Relaxed structures from a DFT study of the reaction Si2H6* → 2 SiH3* on Si-terminated tetragonal MoSi2(112) precovered with 7.3 O per nm²

They can include metastable forms and reference structures, such as a clean host or a free molecule. Learned potentials proposed many of the starting structures, and made any amorphous part.

A slab (Mo24O9Si60), relaxed in rev-vdW-DF2 with the first 48 atoms held:
93
Lattice="12.8556 0 0 -3.222 9.6417 0 0 0 25" pbc="T T F"
Si 3.178 3.18 6
Si 9.606 3.18 6
Si -0.039 6.394 6
Si 6.389 6.394 6
Si 3.172 9.608 6
Si 9.6 9.608 6
Si 5.609 2.397 6.673
Si 12.036 2.397 6.673
Si 2.392 5.611 6.673
Si 8.82 5.611 6.673
Si -0.825 8.825 6.673
Si 5.603 8.825 6.673
Mo 1.581 1.583 7.321
Mo 8.009 1.583 7.321
Mo 4.793 4.797 7.321
Mo 11.22 4.797 7.321
Mo 1.576 8.011 7.321
Mo 8.004 8.011 7.321
Si 3.982 0.769 7.968
Si 10.41 0.769 7.968
Si 0.765 3.983 7.968
Si 7.193 3.983 7.968
Si 3.977 7.197 7.968
Si 10.404 7.197 7.968
Si 3.196 3.199 8.641
Si 9.624 3.199 8.641
Si -0.02 6.413 8.641
Si 6.407 6.413 8.641
Si 3.191 9.627 8.641
Si 9.619 9.627 8.641
Mo 5.597 2.385 9.289
Mo 12.024 2.385 9.289
Mo 2.38 5.599 9.289
Mo 8.808 5.599 9.289
Mo -0.836 8.813 9.289
Mo 5.591 8.813 9.289
Si 1.57 1.571 9.937
Si 7.997 1.571 9.937
Si 4.781 4.785 9.937
Si 11.209 4.785 9.937
Si 1.564 7.999 9.937
Si 7.992 7.999 9.937
Si 4 0.787 10.609
Si 10.428 0.787 10.609
Si 0.784 4.001 10.609
Si 7.212 4.001 10.609
Si 3.995 7.215 10.609
Si 10.423 7.215 10.609
Mo 9.616 3.188 11.226
Mo 3.189 9.607 11.188
Mo 9.583 9.624 11.209
Mo 3.186 3.194 11.283
Mo 0.007 6.395 11.269
Mo 6.387 6.424 11.325
Si 2.39 5.62 11.836
Si 5.652 2.325 11.901
Si 11.985 2.349 11.942
Si 5.56 8.843 11.893
Si 8.82 5.594 12.043
Si -0.858 8.862 11.978
Si 1.625 1.573 12.539
Si 8.066 1.645 12.546
Si 11.216 4.839 12.542
Si 1.67 8.083 12.56
Si 8.04 8.095 12.627
Si 4.819 4.794 12.675
Mo 4.044 0.785 13.125
Mo 7.167 3.967 13.149
Mo -2.398 7.281 13.117
Mo 0.781 3.946 13.21
Mo 3.995 7.199 13.214
Mo 10.371 0.832 13.252
Si 0.02 6.181 13.747
Si 3.15 2.994 13.912
Si 6.542 6.397 13.953
Si 2.747 5.301 14.264
Si 5.693 2.47 14.435
Si 5.474 8.892 14.377
Si -0.77 2.452 14.488
Si 9.088 3.813 14.652
O -0.636 7.338 14.75
O 10.371 2.686 14.807
O 12.069 0.773 14.867
Si 8.877 6.605 14.933
O 3.798 8.786 14.858
Si 5.54 0.029 15.046
Si -0.176 9.014 14.998
Si 9.816 8.982 14.992
O 6.08 1.468 15.736
O 9.34 5.121 15.65
O -1.614 9.48 15.718
O 8.969 7.921 16.001
O 1.188 8.886 16.009
